Relaxed point defects in GaAlSb2 (I-42d)

Each is one defect in a periodic cell, named by the atoms that it adds and removes. Nearby atoms may have rearranged, and its site needn't be the most stable one. Unless it was free, the lattice is the bulk crystal's, which may come from another functional.

One Ga vacancy (Al16Ga15Sb32), relaxed in r2SCAN+rVV10:
63
Lattice="-12.2822 0 0 0 -12.2822 0 18.4233 18.4233 12.2277" pbc="T T T"
Al -9.276 -9.281 0.041
Ga -12.282 -6.141 -0.001
Al -3.006 -3.001 0.041
Sb -1.342 -1.363 1.362
Sb 1.342 1.363 1.362
Sb -7.677 -7.695 1.523
Sb -1.512 -7.699 1.523
Sb -4.605 -4.587 1.523
Sb 1.512 -4.583 1.523
Sb -7.686 -1.529 1.518
Sb -4.597 1.529 1.518
Al -3.063 -6.148 3.047
Al 3.063 -6.134 3.047
Ga -6.148 -3.058 3.046
Ga -0.057 -3.009 2.996
Al -3.006 -0.049 2.99
Al 3.006 0.049 2.99
Ga 0.057 3.009 2.996
Ga -6.135 3.058 3.046
Sb -1.533 -4.579 4.573
Sb 4.607 -4.589 4.582
Sb -4.589 -1.542 4.568
Sb 1.532 -1.549 4.56
Sb -1.532 1.549 4.56
Sb 4.589 1.542 4.568
Sb -4.607 4.589 4.582
Sb 1.533 4.579 4.573
Ga 3.063 -3.061 6.109
Al 0 0 6.098
Al 6.141 0 6.112
Ga -3.063 3.061 6.109
Ga 3.08 3.078 6.112
Al 0 6.141 6.113
Al 6.141 6.141 6.124
Ga 9.202 9.204 6.112
Sb 1.552 1.535 7.639
Sb 10.73 10.748 7.639
Sb 7.684 1.553 7.655
Sb 4.592 4.609 7.662
Sb 10.718 4.609 7.651
Sb 1.565 7.674 7.651
Sb 7.69 7.673 7.662
Sb 4.599 10.729 7.655
Al 6.189 3.137 9.233
Al 12.288 3.078 9.176
Ga 9.148 6.085 9.229
Ga 3.134 6.197 9.229
Al 6.093 9.146 9.233
Al 12.276 9.204 9.176
Ga 3.082 12.289 9.176
Ga 9.2 12.276 9.176
Sb 13.84 4.629 10.699
Sb 10.725 7.653 10.699
Sb 7.67 10.738 10.704
Sb 13.837 10.746 10.699
Sb 4.613 13.826 10.704
Sb 10.727 13.818 10.699
Sb 7.501 4.803 10.862
Sb 4.781 7.479 10.862
Ga 12.282 6.141 12.223
Al 15.425 9.145 12.181
Ga 12.282 12.282 12.225
Al 9.139 15.419 12.181
